Relaxed surfaces of BiY3C6N12 (R3)

Miller indices refer to the conventional cell with roughly a = 6.5 Å, c = 29.9 Å. A slab's termination, or an adsorbate's site, needn't be the most stable one. Unless it was free, the lattice is the bulk crystal's, which may come from another functional.

A (01-12) slab (2 Bi, 12 C, 24 N and 6 Y atoms), relaxed in r2SCAN with the first 16 atoms held:
44
Lattice="6.5285 0 0 0 10.6078 0 0 0 24.8752" pbc="T T F"
N 2.095 0.022 10.749
Y 3.264 4.04 10.699
N 1.353 5.4 10.662
Bi 0 9.382 10.714
C 0.986 6.369 11.31
C 2.377 1.041 11.361
N 2.694 2.072 11.939
N 0.599 7.342 11.94
N 3.771 4.536 12.935
N 5.837 9.767 13.02
C 4.181 5.531 13.513
C 5.514 0.203 13.566
N 4.585 6.515 14.116
Y 0 7.806 14.147
N 5.204 1.229 14.157
Y 3.264 2.549 14.165
N 2.608 1.172 7.811
N 0.462 6.5 7.799
C 2.267 2.207 8.322
C 0.882 7.52 8.283
N 1.313 8.573 8.797
N 1.927 3.276 8.872
Y 3.177 9.895 8.91
Y 0.073 4.615 8.973
N 5.124 0.464 9.63
C 5.163 1.684 9.679
N 5.149 2.91 9.719
N 4.601 8.185 9.704
C 4.616 6.963 9.799
N 4.665 5.744 9.892
N 1.922 9.029 14.728
C 1.928 10.238 14.846
N 1.894 0.858 14.962
N 1.403 6.105 14.997
C 1.396 4.89 15.108
N 1.428 3.667 15.207
Y 6.508 1.927 15.867
N 4.671 3.321 15.942
Bi 3.41 7.28 15.985
N 5.404 8.498 16.05
C 4.383 4.391 16.489
C 5.667 9.605 16.57
N 5.975 0.063 17.035
N 4.098 5.431 17.041

A (10-14) slab (3 Bi, 18 C, 36 N and 9 Y atoms), relaxed in r2SCAN with the first 32 atoms held:
66
Lattice="6.5285 0 0 0 12.4558 0 0 0 30.7501" pbc="T T F"
N 5.159 3.775 12.117
N 1.344 9.989 12.151
N 3.771 7.311 12.379
N 2.572 1.117 12.486
C 5.166 3.063 13.112
C 1.361 9.363 13.201
N 2.694 5.163 13.943
N 3.864 11.374 13.972
N 5.125 2.343 14.099
N 1.404 8.73 14.245
C 2.377 4.127 14.512
C 4.251 10.324 14.465
Y 3.264 1.036 14.746
Y 3.264 7.303 14.716
N 4.618 9.261 14.944
N 2.095 3.068 15.052
N 1.321 0.327 15.825
N 5.204 6.599 15.831
Bi 0 2.378 16.093
Y 0 8.573 16.118
C 0.917 11.75 16.341
C 5.514 5.554 16.39
N 1.895 7.197 16.618
N 4.608 0.955 16.652
N 0.507 10.733 16.88
N 5.837 4.539 16.987
C 1.902 6.484 17.613
C 4.625 0.329 17.702
N 5.958 8.585 18.444
N 0.599 2.34 18.473
N 1.861 5.765 18.599
N 4.668 12.152 18.746
N 5.241 7.869 9.37
C 5.06 6.702 9.583
N 1.604 8.18 9.724
N 6.035 1.711 9.833
N 4.87 5.49 9.852
C 1.527 7.003 9.966
C 5.78 0.567 10.093
Y 6.525 3.947 10.304
N 1.47 5.785 10.256
Y 6.437 9.577 10.284
N 5.511 11.819 10.366
N 1.976 3.198 11.352
Y 3.285 5.166 11.531
Bi 3.474 11.4 11.65
N 4.677 9.477 11.747
C 2.272 2.147 11.9
C 4.199 8.385 12.041
C 0.996 1.306 18.982
C 5.635 7.589 19.043
Y 0.034 4.507 19.156
Y 0.045 10.771 19.24
N 1.374 0.252 19.475
N 5.326 6.539 19.617
N 1.928 10.146 20.471
Y 3.37 12.115 20.578
C 2.202 8.974 20.715
N 5.208 3.763 20.804
C 4.615 2.705 21.022
N 2.388 7.796 20.951
N 5.087 10.532 21.081
N 4.022 1.657 21.23
Bi 4.099 6.603 21.462
C 5.12 9.43 21.625
N 5.199 8.349 22.189

A (11-20) slab (4 Bi, 24 C, 48 N and 12 Y atoms), relaxed in r2SCAN with the first 30 atoms held:
88
Lattice="10.6078 0 0 -4.0179 10.5698 0 0 0 27.8994" pbc="T T F"
N -0.841 5.873 11.625
N 0.063 10.077 11.747
Y 4.558 1.733 12.317
Bi -1.225 3.567 12.317
Y 7.806 7 12.317
Y 2.031 8.837 12.317
N 6.545 0.503 12.824
N 7.342 4.793 12.917
C 7.54 1.081 13.234
C 6.369 4.163 13.304
N 8.524 1.684 13.638
N 5.4 3.515 13.671
N 6.146 7.939 13.661
N 3.703 7.979 13.721
C 4.924 7.963 13.678
N -1.561 7.766 14.178
C -0.343 7.855 14.219
N 0.878 7.933 14.212
N 3.238 1.725 14.257
N 0.022 3.602 14.412
C 2.212 1.134 14.567
C 1.041 4.214 14.694
N 1.168 0.588 14.89
N 2.072 4.792 15.011
Y 9.815 1.715 15.582
Y 4.04 3.552 15.582
Y 2.549 7.017 15.582
Bi -3.234 8.851 15.582
N 4.536 5.788 16.089
N 5.333 10.078 16.181
N -0.995 8.747 7.678
N 1.318 7.982 7.751
C 0.166 8.346 7.752
N 3.323 1.764 7.955
N -0.008 3.473 8.076
C 2.347 1.131 8.23
C 0.974 4.104 8.368
N 1.288 0.525 8.542
N 2.006 4.728 8.687
Bi -2.768 8.882 8.819
Y 9.954 1.642 9.209
Y 3.919 3.566 9.191
Y 2.56 6.914 9.192
N 4.64 5.773 9.287
N 5.182 10.079 9.403
C 5.624 6.273 9.858
C 4.304 9.429 9.932
N 8.155 2.592 10.388
C 6.935 2.653 10.417
N 6.576 6.781 10.397
N 3.414 8.743 10.443
N 5.712 2.707 10.46
N -1.922 8.868 10.974
N 0.463 2.293 11.111
C 1.662 2.52 11.111
N 2.865 2.729 11.085
N 1.282 6.954 11.1
C -0.927 9.496 11.335
C 0.228 6.391 11.357
C 5.572 6.324 16.435
C 4.346 9.452 16.532
N 6.609 6.877 16.772
N 5.832 2.692 16.871
C 7.043 2.783 16.938
N 3.36 8.813 16.858
N 8.27 2.848 16.998
N 0.514 2.449 17.384
C 1.724 2.505 17.431
N 2.959 2.563 17.447
N 1.161 7.039 17.467
C 0.144 6.53 17.942
N -2.106 8.903 17.868
C -1.091 9.482 18.221
N -0.861 6.061 18.445
N -0.059 10.031 18.611
Y 4.719 1.69 18.691
Y 7.559 6.925 18.845
Y 2.082 8.816 18.768
Bi -1.298 3.524 18.947
N 6.616 0.462 19.112
N 7.392 4.651 19.446
C 7.623 1.057 19.513
C 6.383 3.979 19.77
N 8.601 1.646 19.911
N 5.864 7.545 20.025
N 5.417 3.327 20.056
C 4.661 7.739 20.105
N 3.454 7.932 20.166
